Relaxed structures from a DFT study of Bi on Cu's site at the 1/2⟨110⟩ edge dislocation in Cu (Fm-3m)

They can include metastable forms and reference structures, such as a clean host or a free molecule. Learned potentials proposed many of the starting structures, and made any amorphous part.

The defect in the dipole's cell (BiCu743), relaxed in PBEsol with the first 506 atoms held:
744
Lattice="39.2928 0 0 0.0652 24.6673 2.1821 0 0 8.7284" pbc="T T T"
Cu 5.089 1.185 0.643
Cu 7.713 1.241 0.63
Cu 12.999 1.242 0.629
Cu 15.63 1.194 0.639
Cu 10.354 1.254 0.627
Cu 18.799 7.198 0.646
Cu 36.534 0.855 0.705
Cu 39.145 0.963 0.687
Cu 2.47 1.083 0.664
Cu 4.413 7.314 0.707
Cu 16.393 7.328 0.745
Cu 6.801 7.376 0.841
Cu 14.007 7.36 0.882
Cu 9.194 7.347 0.952
Cu 11.606 7.337 0.968
Cu 11.69 3.262 1.247
Cu 1.09 3.043 1.344
Cu 19.637 3.057 1.338
Cu 3.714 3.163 1.313
Cu 6.355 3.248 1.277
Cu 14.358 3.248 1.267
Cu 17.007 3.177 1.303
Cu 9.016 3.266 1.251
Cu 25.071 9.005 1.345
Cu 27.552 8.967 1.328
Cu 30.038 8.955 1.322
Cu 32.524 8.962 1.328
Cu 35.009 8.998 1.342
Cu 32.599 2.797 1.386
Cu 35.184 2.846 1.381
Cu 37.776 2.931 1.367
Cu 22.6 9.085 1.366
Cu 37.483 9.075 1.36
Cu 0.648 9.191 1.385
Cu 20.147 9.207 1.397
Cu 3.089 9.328 1.43
Cu 17.708 9.346 1.448
Cu 37.361 15.303 1.44
Cu 5.526 9.432 1.498
Cu 15.269 9.433 1.52
Cu 0.508 15.44 1.487
Cu 2.964 15.559 1.514
Cu 5.437 15.64 1.531
Cu 15.375 15.643 1.532
Cu 7.921 15.679 1.546
Cu 12.893 15.679 1.548
Cu 10.399 9.442 1.607
Cu 12.832 9.444 1.587
Cu 7.966 9.455 1.571
Cu 10.407 15.689 1.554
Cu 10.356 5.27 1.825
Cu 13.034 5.269 1.841
Cu 4.961 5.233 1.935
Cu 15.742 5.24 1.909
Cu 7.671 5.276 1.856
Cu 21.044 5.02 2.031
Cu 38.989 5.01 2.039
Cu 2.3 5.124 2.001
Cu 18.425 5.138 1.986
Cu 28.745 4.833 2.072
Cu 31.298 4.831 2.073
Cu 23.625 4.925 2.056
Cu 26.189 4.862 2.068
Cu 33.853 4.858 2.071
Cu 36.414 4.918 2.061
Cu 33.744 11.046 2.075
Cu 36.209 11.102 2.103
Cu 38.665 11.208 2.132
Cu 1.818 11.341 2.164
Cu 18.982 11.357 2.171
Cu 4.266 11.46 2.203
Cu 6.72 11.522 2.248
Cu 16.533 11.468 2.212
Cu 36.041 17.319 2.158
Cu 38.456 17.451 2.243
Cu 35.344 23.451 2.234
Cu 37.963 23.549 2.213
Cu 1.288 23.669 2.191
Cu 3.9 23.779 2.171
Cu 16.947 23.789 2.17
Cu 6.506 23.856 2.16
Cu 9.114 23.892 2.158
Cu 11.727 23.894 2.159
Cu 14.338 23.862 2.16
Cu 9.175 11.532 2.286
Cu 11.625 11.528 2.291
Cu 14.078 11.518 2.26
Cu 1.626 17.575 2.27
Cu 4.123 17.67 2.273
Cu 6.636 17.729 2.274
Cu 14.188 17.732 2.275
Cu 9.154 17.755 2.276
Cu 11.671 17.755 2.277
Cu 3.779 1.138 2.835
Cu 6.399 1.22 2.817
Cu 14.316 1.224 2.814
Cu 16.941 1.15 2.831
Cu 9.031 1.251 2.81
Cu 11.678 1.251 2.809
Cu 24.998 6.94 2.784
Cu 27.512 6.899 2.781
Cu 30.03 6.886 2.78
Cu 32.547 6.896 2.782
Cu 35.064 6.934 2.784
Cu 22.495 7.017 2.787
Cu 37.572 7.008 2.784
Cu 0.765 7.115 2.794
Cu 20.02 7.13 2.805
Cu 3.209 7.248 2.841
Cu 34.956 13.138 2.828
Cu 35.231 0.814 2.894
Cu 37.838 0.906 2.879
Cu 1.16 1.023 2.858
Cu 17.591 7.269 2.869
Cu 37.408 13.226 2.871
Cu 0.561 13.357 2.907
Cu 3.01 13.484 2.937
Cu 17.794 13.494 2.938
Cu 5.608 7.36 2.953
Cu 15.2 7.36 2.996
Cu 5.47 13.57 2.965
Cu 7.936 13.607 2.993
Cu 10.403 13.612 3.007
Cu 12.869 13.604 2.997
Cu 15.334 13.572 2.97
Cu 0.148 19.567 3.039
Cu 2.738 19.674 3.008
Cu 5.306 19.753 2.991
Cu 7.864 19.8 2.985
Cu 10.417 19.815 2.985
Cu 12.971 19.803 2.987
Cu 15.529 19.76 2.993
Cu 12.81 7.347 3.118
Cu 7.995 7.365 3.088
Cu 36.807 19.45 3.092
Cu 10.399 7.336 3.155
Cu 7.683 3.263 3.444
Cu 10.353 3.264 3.428
Cu 13.026 3.259 3.437
Cu 39.077 2.984 3.539
Cu 2.4 3.104 3.512
Cu 18.324 3.12 3.504
Cu 5.032 3.214 3.477
Cu 15.685 3.222 3.467
Cu 23.833 9.04 3.537
Cu 26.311 8.982 3.518
Cu 28.795 8.958 3.506
Cu 31.281 8.956 3.506
Cu 33.767 8.975 3.517
Cu 36.248 9.031 3.533
Cu 33.891 2.817 3.567
Cu 36.479 2.884 3.558
Cu 21.371 9.142 3.562
Cu 38.715 9.129 3.553
Cu 1.87 9.259 3.587
Cu 18.926 9.278 3.602
Cu 4.307 9.389 3.643
Cu 36.143 15.245 3.589
Cu 38.58 15.371 3.648
Cu 14.05 9.445 3.74
Cu 16.489 9.4 3.664
Cu 6.747 9.452 3.719
Cu 1.733 15.503 3.684
Cu 4.199 15.605 3.705
Cu 16.613 15.611 3.704
Cu 6.678 15.664 3.721
Cu 9.164 15.687 3.733
Cu 11.65 15.686 3.735
Cu 14.135 15.665 3.723
Cu 38.032 21.527 3.731
Cu 1.356 21.648 3.703
Cu 3.956 21.751 3.683
Cu 6.545 21.821 3.673
Cu 14.296 21.827 3.674
Cu 9.128 21.856 3.671
Cu 11.711 21.858 3.672
Cu 9.183 9.448 3.778
Cu 11.615 9.441 3.786
Cu 9.018 5.274 4.016
Cu 11.693 5.269 4.009
Cu 17.093 5.196 4.133
Cu 6.315 5.265 4.074
Cu 14.385 5.262 4.051
Cu 24.909 4.889 4.246
Cu 35.132 4.884 4.25
Cu 22.338 4.968 4.228
Cu 37.699 4.961 4.234
Cu 0.993 5.065 4.204
Cu 19.741 5.077 4.194
Cu 3.622 5.183 4.154
Cu 32.511 11.035 4.245
Cu 27.468 4.844 4.253
Cu 30.021 4.828 4.255
Cu 32.575 4.841 4.255
Cu 34.978 11.068 4.271
Cu 37.438 11.149 4.3
Cu 0.595 11.273 4.329
Cu 5.203 23.822 4.347
Cu 15.642 23.831 4.346
Cu 7.809 23.879 4.34
Cu 10.42 23.897 4.341
Cu 13.033 23.882 4.341
Cu 3.041 11.406 4.365
Cu 17.758 11.419 4.373
Cu 5.492 11.499 4.407
Cu 15.305 11.501 4.418
Cu 37.243 17.382 4.391
Cu 0.389 17.517 4.444
Cu 36.653 23.495 4.406
Cu 39.272 23.609 4.384
Cu 2.595 23.727 4.363
Cu 7.948 11.531 4.452
Cu 10.4 11.53 4.475
Cu 12.851 11.526 4.461
Cu 2.872 17.626 4.455
Cu 5.379 17.704 4.455
Cu 7.895 17.745 4.457
Cu 12.93 17.747 4.459
Cu 15.445 17.709 4.456
Cu 10.413 17.758 4.459
Cu 2.47 1.083 5.029
Cu 5.089 1.185 5.007
Cu 7.713 1.241 4.994
Cu 12.999 1.242 4.993
Cu 15.63 1.194 5.003
Cu 10.354 1.254 4.991
Cu 26.254 6.915 4.964
Cu 28.771 6.889 4.962
Cu 31.288 6.888 4.963
Cu 33.806 6.911 4.966
Cu 23.744 6.974 4.967
Cu 36.32 6.966 4.966
Cu 21.253 7.069 4.975
Cu 38.819 7.058 4.969
Cu 1.993 7.179 4.992
Cu 18.799 7.198 5.011
Cu 36.183 13.174 5.033
Cu 36.534 0.855 5.07
Cu 39.145 0.963 5.051
Cu 4.413 7.314 5.071
Cu 16.393 7.328 5.109
Cu 38.631 13.289 5.072
Cu 1.784 13.423 5.105
Cu 4.239 13.533 5.133
Cu 16.565 13.54 5.136
Cu 6.801 7.376 5.206
Cu 14.007 7.36 5.246
Cu 6.703 13.594 5.162
Cu 9.17 13.612 5.185
Cu 11.636 13.61 5.187
Cu 14.101 13.593 5.167
Cu 38.132 19.508 5.243
Cu 1.447 19.623 5.204
Cu 4.023 19.717 5.18
Cu 6.586 19.781 5.169
Cu 9.141 19.811 5.166
Cu 11.694 19.812 5.167
Cu 14.249 19.785 5.171
Cu 9.194 7.347 5.316
Cu 11.606 7.337 5.332
Cu 6.355 3.248 5.641
Cu 14.358 3.248 5.632
Cu 9.016 3.266 5.615
Cu 11.69 3.262 5.612
Cu 35.184 2.846 5.746
Cu 37.776 2.931 5.731
Cu 1.09 3.043 5.708
Cu 19.637 3.057 5.702
Cu 3.714 3.163 5.677
Cu 17.007 3.177 5.668
Cu 25.071 9.005 5.709
Cu 27.552 8.967 5.693
Cu 30.038 8.955 5.686
Cu 32.524 8.962 5.692
Cu 35.009 8.998 5.707
Cu 22.6 9.085 5.73
Cu 37.483 9.075 5.724
Cu 32.599 2.797 5.75
Cu 0.648 9.191 5.75
Cu 20.147 9.207 5.761
Cu 3.089 9.328 5.794
Cu 17.708 9.346 5.812
Cu 37.361 15.303 5.804
Cu 5.526 9.432 5.862
Cu 15.269 9.433 5.884
Cu 7.966 9.455 5.936
Cu 0.508 15.44 5.851
Cu 2.964 15.559 5.878
Cu 5.437 15.64 5.896
Cu 15.375 15.643 5.896
Cu 7.921 15.679 5.91
Cu 10.407 15.689 5.918
Cu 12.893 15.679 5.912
Cu 36.717 21.469 5.93
Cu 39.343 21.589 5.898
Cu 2.658 21.703 5.874
Cu 5.251 21.791 5.859
Cu 7.837 21.843 5.854
Cu 13.003 21.847 5.855
Cu 15.589 21.798 5.86
Cu 10.42 21.861 5.854
Cu 10.399 9.442 5.971
Cu 12.832 9.444 5.951
Cu 7.671 5.276 6.22
Cu 10.356 5.27 6.189
Cu 13.034 5.268 6.205
Cu 18.425 5.138 6.35
Cu 4.961 5.233 6.299
Cu 15.742 5.24 6.273
Cu 28.745 4.833 6.436
Cu 31.298 4.831 6.437
Cu 23.625 4.925 6.421
Cu 26.189 4.862 6.432
Cu 33.853 4.858 6.435
Cu 36.414 4.918 6.425
Cu 21.044 5.02 6.395
Cu 38.989 5.01 6.403
Cu 2.3 5.124 6.365
Cu 33.744 11.046 6.439
Cu 36.209 11.102 6.468
Cu 38.665 11.208 6.496
Cu 1.818 11.341 6.528
Cu 18.982 11.357 6.535
Cu 36.041 17.319 6.522
Cu 3.9 23.779 6.536
Cu 16.947 23.789 6.534
Cu 6.506 23.856 6.524
Cu 9.114 23.892 6.523
Cu 11.727 23.894 6.523
Cu 14.338 23.862 6.525
Cu 4.266 11.46 6.567
Cu 6.72 11.522 6.612
Cu 9.175 11.532 6.65
Cu 14.078 11.518 6.624
Cu 16.533 11.468 6.577
Cu 38.456 17.451 6.607
Cu 1.626 17.575 6.634
Cu 4.123 17.67 6.637
Cu 6.636 17.729 6.638
Cu 14.188 17.732 6.639
Cu 9.154 17.755 6.641
Cu 11.671 17.755 6.642
Cu 35.344 23.451 6.598
Cu 37.963 23.549 6.577
Cu 1.288 23.669 6.555
Cu 11.625 11.528 6.655
Cu 24.998 6.94 7.148
Cu 27.512 6.899 7.145
Cu 30.03 6.886 7.144
Cu 32.547 6.896 7.146
Cu 35.064 6.934 7.148
Cu 37.572 7.008 7.148
Cu 37.838 0.906 7.243
Cu 1.16 1.023 7.222
Cu 3.779 1.138 7.199
Cu 6.399 1.22 7.181
Cu 14.316 1.224 7.178
Cu 16.941 1.15 7.195
Cu 9.031 1.251 7.173
Cu 11.678 1.251 7.173
Cu 22.495 7.017 7.151
Cu 0.765 7.115 7.157
Cu 20.02 7.13 7.168
Cu 3.209 7.248 7.204
Cu 17.591 7.269 7.233
Cu 34.956 13.138 7.192
Cu 37.408 13.226 7.235
Cu 35.231 0.814 7.258
Cu 5.608 7.36 7.316
Cu 0.561 13.357 7.271
Cu 3.01 13.484 7.302
Cu 17.794 13.494 7.303
Cu 5.47 13.57 7.33
Cu 15.334 13.572 7.334
Cu 7.864 19.8 7.349
Cu 10.417 19.815 7.349
Cu 15.2 7.36 7.36
Cu 7.936 13.607 7.357
Cu 10.403 13.612 7.371
Cu 12.869 13.604 7.362
Cu 0.148 19.567 7.403
Cu 2.738 19.674 7.372
Cu 5.306 19.753 7.355
Cu 12.971 19.803 7.351
Cu 15.529 19.76 7.357
Cu 10.399 7.336 7.519
Cu 12.809 7.347 7.482
Cu 7.995 7.365 7.452
Cu 36.807 19.45 7.456
Cu 5.032 3.214 7.841
Cu 15.685 3.222 7.83
Cu 7.683 3.263 7.808
Cu 10.353 3.264 7.792
Cu 13.026 3.259 7.801
Cu 33.891 2.817 7.931
Cu 36.479 2.884 7.921
Cu 39.077 2.984 7.902
Cu 2.4 3.104 7.875
Cu 18.324 3.12 7.868
Cu 23.833 9.04 7.901
Cu 26.311 8.982 7.882
Cu 28.795 8.958 7.869
Cu 31.281 8.956 7.869
Cu 33.767 8.975 7.881
Cu 36.248 9.031 7.896
Cu 21.371 9.142 7.926
Cu 38.715 9.129 7.917
Cu 1.87 9.259 7.951
Cu 18.926 9.278 7.965
Cu 4.307 9.389 8.007
Cu 16.489 9.4 8.028
Cu 36.143 15.245 7.954
Cu 38.58 15.371 8.013
Cu 1.733 15.503 8.049
Cu 3.956 21.751 8.048
Cu 6.545 21.821 8.037
Cu 14.296 21.827 8.038
Cu 9.128 21.856 8.036
Cu 11.711 21.858 8.036
Cu 9.183 9.448 8.142
Cu 14.05 9.445 8.104
Cu 6.747 9.452 8.083
Cu 4.199 15.605 8.07
Cu 16.613 15.611 8.069
Cu 6.678 15.664 8.086
Cu 9.164 15.687 8.098
Cu 11.65 15.686 8.099
Cu 14.135 15.665 8.088
Cu 38.032 21.527 8.095
Cu 1.356 21.648 8.067
Cu 11.615 9.441 8.15
Cu 6.315 5.265 8.438
Cu 9.018 5.274 8.38
Cu 11.693 5.269 8.373
Cu 14.385 5.262 8.414
Cu 3.622 5.183 8.518
Cu 17.093 5.196 8.497
Cu 27.468 4.844 8.616
Cu 30.021 4.828 8.618
Cu 32.575 4.841 8.619
Cu 24.909 4.889 8.609
Cu 35.132 4.884 8.613
Cu 22.338 4.968 8.592
Cu 37.699 4.961 8.597
Cu 0.993 5.065 8.568
Cu 19.741 5.077 8.558
Cu 32.511 11.035 8.608
Cu 34.978 11.068 8.635
Cu 37.438 11.149 8.663
Cu 0.595 11.273 8.693
Cu 3.041 11.406 8.729
Cu 17.758 11.419 8.737
Cu 39.272 23.609 8.749
Cu 2.595 23.727 8.727
Cu 5.203 23.822 8.711
Cu 15.642 23.831 8.711
Cu 7.809 23.879 8.705
Cu 10.42 23.897 8.706
Cu 13.033 23.882 8.706
Cu 5.492 11.499 8.771
Cu 7.948 11.531 8.816
Cu 10.4 11.53 8.839
Cu 12.851 11.526 8.825
Cu 15.305 11.501 8.782
Cu 37.243 17.382 8.756
Cu 0.389 17.517 8.809
Cu 2.872 17.626 8.82
Cu 5.379 17.704 8.82
Cu 7.895 17.745 8.822
Cu 12.93 17.747 8.823
Cu 15.445 17.709 8.821
Cu 10.413 17.758 8.824
Cu 36.653 23.495 8.771
Cu 26.254 6.915 9.328
Cu 28.771 6.889 9.326
Cu 31.288 6.888 9.327
Cu 33.806 6.911 9.329
Cu 23.744 6.974 9.331
Cu 36.32 6.966 9.33
Cu 21.253 7.069 9.338
Cu 38.819 7.058 9.332
Cu 1.993 7.179 9.356
Cu 36.183 13.174 9.398
Cu 38.631 13.289 9.437
Cu 1.784 13.423 9.47
Cu 4.239 13.533 9.498
Cu 16.565 13.54 9.501
Cu 6.703 13.594 9.527
Cu 9.17 13.612 9.549
Cu 14.101 13.593 9.532
Cu 4.023 19.717 9.545
Cu 6.586 19.781 9.534
Cu 9.141 19.811 9.531
Cu 11.694 19.812 9.532
Cu 14.249 19.785 9.536
Cu 11.636 13.61 9.552
Cu 38.132 19.508 9.608
Cu 1.447 19.623 9.568
Cu 2.658 21.703 10.239
Cu 5.251 21.791 10.224
Cu 7.837 21.843 10.218
Cu 13.003 21.847 10.22
Cu 15.589 21.798 10.224
Cu 10.42 21.861 10.219
Cu 36.717 21.469 10.295
Cu 39.343 21.589 10.263
Cu 26.097 0.797 0.693
Cu 28.71 0.761 0.701
Cu 31.321 0.753 0.711
Cu 33.931 0.785 0.716
Cu 23.484 0.88 0.687
Cu 20.869 0.982 0.677
Cu 18.248 1.1 0.66
Cu 27.433 2.805 1.376
Cu 30.017 2.788 1.381
Cu 22.249 2.947 1.358
Cu 24.847 2.858 1.37
Cu 25.174 15.168 1.375
Cu 34.926 15.204 1.372
Cu 22.734 15.299 1.44
Cu 20.301 15.452 1.481
Cu 17.846 15.566 1.51
Cu 28.864 17.297 1.918
Cu 31.27 17.287 1.935
Cu 26.483 17.132 1.983
Cu 33.658 17.263 2.034
Cu 26.346 11.04 2.079
Cu 28.813 11.024 2.055
Cu 31.278 11.028 2.054
Cu 23.879 11.1 2.109
Cu 21.426 11.217 2.136
Cu 24.056 17.291 2.156
Cu 21.642 17.463 2.238
Cu 27.439 23.412 2.218
Cu 30.086 23.393 2.233
Cu 32.73 23.406 2.248
Cu 24.793 23.479 2.201
Cu 22.169 23.573 2.195
Cu 19.55 23.69 2.188
Cu 19.181 17.583 2.261
Cu 16.693 17.674 2.269
Cu 25.141 13.116 2.836
Cu 27.602 13.091 2.789
Cu 30.052 13.105 2.766
Cu 32.503 13.107 2.785
Cu 24.793 0.83 2.87
Cu 27.4 0.772 2.877
Cu 30.032 0.771 2.898
Cu 32.634 0.771 2.901
Cu 22.165 0.939 2.873
Cu 19.553 1.046 2.854
Cu 22.685 13.222 2.873
Cu 20.243 13.37 2.907
Cu 23.158 19.465 3.04
Cu 20.621 19.583 3.022
Cu 18.072 19.684 3.002
Bi 26.036 19.412 3.183
Cu 28.893 19.376 3.246
Cu 31.478 19.366 3.221
Cu 34.138 19.373 3.165
Cu 23.552 2.897 3.548
Cu 20.942 3.005 3.533
Cu 26.406 15.145 3.523
Cu 28.843 15.185 3.459
Cu 31.274 15.186 3.463
Cu 33.707 15.184 3.517
Cu 26.141 2.825 3.557
Cu 28.723 2.791 3.562
Cu 31.311 2.795 3.568
Cu 23.951 15.214 3.592
Cu 21.521 15.382 3.646
Cu 19.076 15.513 3.679
Cu 22.04 21.565 3.718
Cu 19.456 21.67 3.699
Cu 16.875 21.764 3.684
Cu 30.149 21.403 3.807
Cu 32.778 21.385 3.798
Cu 35.409 21.425 3.768
Cu 24.594 21.539 3.769
Cu 27.566 21.483 3.835
Cu 30.07 17.292 4.099
Cu 27.579 11.031 4.249
Cu 30.044 11.028 4.234
Cu 27.671 17.242 4.163
Cu 32.468 17.269 4.158
Cu 25.112 11.064 4.279
Cu 22.652 11.155 4.306
Cu 20.204 11.289 4.335
Cu 25.23 17.155 4.325
Cu 34.85 17.276 4.281
Cu 22.853 17.395 4.396
Cu 20.415 17.528 4.436
Cu 17.94 17.634 4.448
Cu 26.115 23.43 4.384
Cu 28.814 23.447 4.43
Cu 31.429 23.41 4.432
Cu 34.044 23.425 4.426
Cu 20.844 23.64 4.38
Cu 23.441 23.559 4.398
Cu 18.242 23.746 4.362
Cu 23.49 0.865 5.048
Cu 20.864 0.986 5.046
Cu 18.245 1.101 5.026
Cu 26.371 13.105 4.996
Cu 28.823 13.109 4.956
Cu 31.276 13.104 4.953
Cu 33.73 13.116 4.987
Cu 23.914 13.166 5.04
Cu 28.703 0.748 5.062
Cu 26.097 0.786 5.051
Cu 31.33 0.761 5.083
Cu 33.935 0.788 5.083
Cu 21.467 13.301 5.072
Cu 19.02 13.437 5.105
Cu 21.925 19.529 5.22
Cu 19.353 19.637 5.194
Cu 16.799 19.726 5.178
Cu 35.479 19.402 5.307
Cu 24.524 19.395 5.382
Cu 30.156 19.37 5.422
Cu 32.796 19.362 5.383
Cu 27.553 19.372 5.513
Cu 30.057 15.189 5.636
Cu 27.432 2.799 5.74
Cu 30.012 2.782 5.744
Cu 22.253 2.941 5.721
Cu 24.848 2.852 5.734
Cu 27.619 15.184 5.675
Cu 32.489 15.181 5.667
Cu 34.926 15.204 5.736
Cu 25.18 15.173 5.764
Cu 22.742 15.307 5.806
Cu 20.304 15.453 5.846
Cu 17.847 15.566 5.874
Cu 26.063 21.378 5.919
Cu 23.353 21.503 5.92
Cu 20.751 21.616 5.893
Cu 18.167 21.718 5.874
Cu 28.827 21.406 5.999
Cu 31.46 21.387 5.992
Cu 34.093 21.394 5.968
Cu 28.868 17.288 6.292
Cu 31.273 17.283 6.3
Cu 26.345 11.046 6.446
Cu 28.811 11.03 6.42
Cu 31.279 11.026 6.417
Cu 26.457 17.274 6.388
Cu 33.659 17.261 6.398
Cu 23.881 11.105 6.475
Cu 21.427 11.22 6.501
Cu 24.057 17.301 6.548
Cu 24.797 23.455 6.549
Cu 21.641 17.465 6.604
Cu 19.181 17.584 6.625
Cu 16.693 17.674 6.634
Cu 27.437 23.394 6.56
Cu 30.113 23.41 6.616
Cu 32.738 23.411 6.616
Cu 22.153 23.579 6.572
Cu 19.544 23.694 6.556
Cu 30.053 13.101 7.129
Cu 32.503 13.106 7.148
Cu 30.009 0.745 7.25
Cu 24.793 0.825 7.235
Cu 27.4 0.764 7.243
Cu 22.183 0.92 7.227
Cu 19.558 1.042 7.218
Cu 25.141 13.13 7.206
Cu 27.598 13.108 7.154
Cu 22.688 13.231 7.238
Cu 32.629 0.766 7.265
Cu 20.244 13.372 7.271
Cu 23.21 19.459 7.425
Cu 20.634 19.583 7.385
Cu 18.075 19.685 7.366
Cu 26.015 19.379 7.536
Cu 34.136 19.373 7.53
Cu 28.844 19.366 7.608
Cu 31.466 19.365 7.589
Cu 28.849 15.179 7.824
Cu 31.275 15.184 7.827
Cu 26.141 2.824 7.919
Cu 28.723 2.789 7.923
Cu 31.305 2.785 7.929
Cu 23.551 2.896 7.91
Cu 20.947 2.998 7.894
Cu 26.404 15.18 7.892
Cu 33.707 15.185 7.881
Cu 23.957 15.237 7.967
Cu 21.524 15.385 8.009
Cu 19.077 15.512 8.043
Cu 16.876 21.763 8.049
Cu 24.707 21.427 8.057
Cu 27.424 21.37 8.091
Cu 35.408 21.425 8.132
Cu 22.06 21.554 8.082
Cu 19.461 21.668 8.066
Cu 30.126 21.389 8.176
Cu 32.775 21.384 8.165
Cu 27.665 17.259 8.486
Cu 30.071 17.29 8.463
Cu 32.468 17.27 8.523
Cu 27.579 11.031 8.61
Cu 30.047 11.023 8.597
Cu 25.111 11.065 8.642
Cu 25.269 17.269 8.64
Cu 34.85 17.276 8.645
Cu 22.651 11.155 8.668
Cu 20.202 11.287 8.699
Cu 26.116 23.436 8.725
Cu 23.489 23.508 8.738
Cu 20.856 23.632 8.744
Cu 18.244 23.745 8.727
Cu 22.861 17.391 8.76
Cu 20.416 17.526 8.799
Cu 17.941 17.633 8.812
Cu 28.753 23.387 8.765
Cu 31.417 23.4 8.797
Cu 34.043 23.424 8.792
Cu 28.833 13.093 9.316
Cu 31.28 13.104 9.317
Cu 26.371 13.101 9.357
Cu 33.731 13.116 9.352
Cu 23.91 13.164 9.403
Cu 21.463 13.297 9.435
Cu 19.019 13.436 9.469
Cu 24.493 19.405 9.546
Cu 16.799 19.725 9.542
Cu 21.916 19.523 9.578
Cu 19.352 19.635 9.555
Cu 27.495 19.363 9.653
Cu 32.794 19.363 9.744
Cu 35.48 19.402 9.672
Cu 30.14 19.369 9.78
Cu 27.643 15.141 10.022
Cu 30.065 15.189 10
Cu 32.491 15.182 10.032
Cu 26.055 21.462 10.186
Cu 18.167 21.717 10.237
Cu 28.768 21.382 10.325
Cu 34.093 21.393 10.331
Cu 23.38 21.496 10.256
Cu 20.759 21.612 10.254
Cu 31.448 21.382 10.351
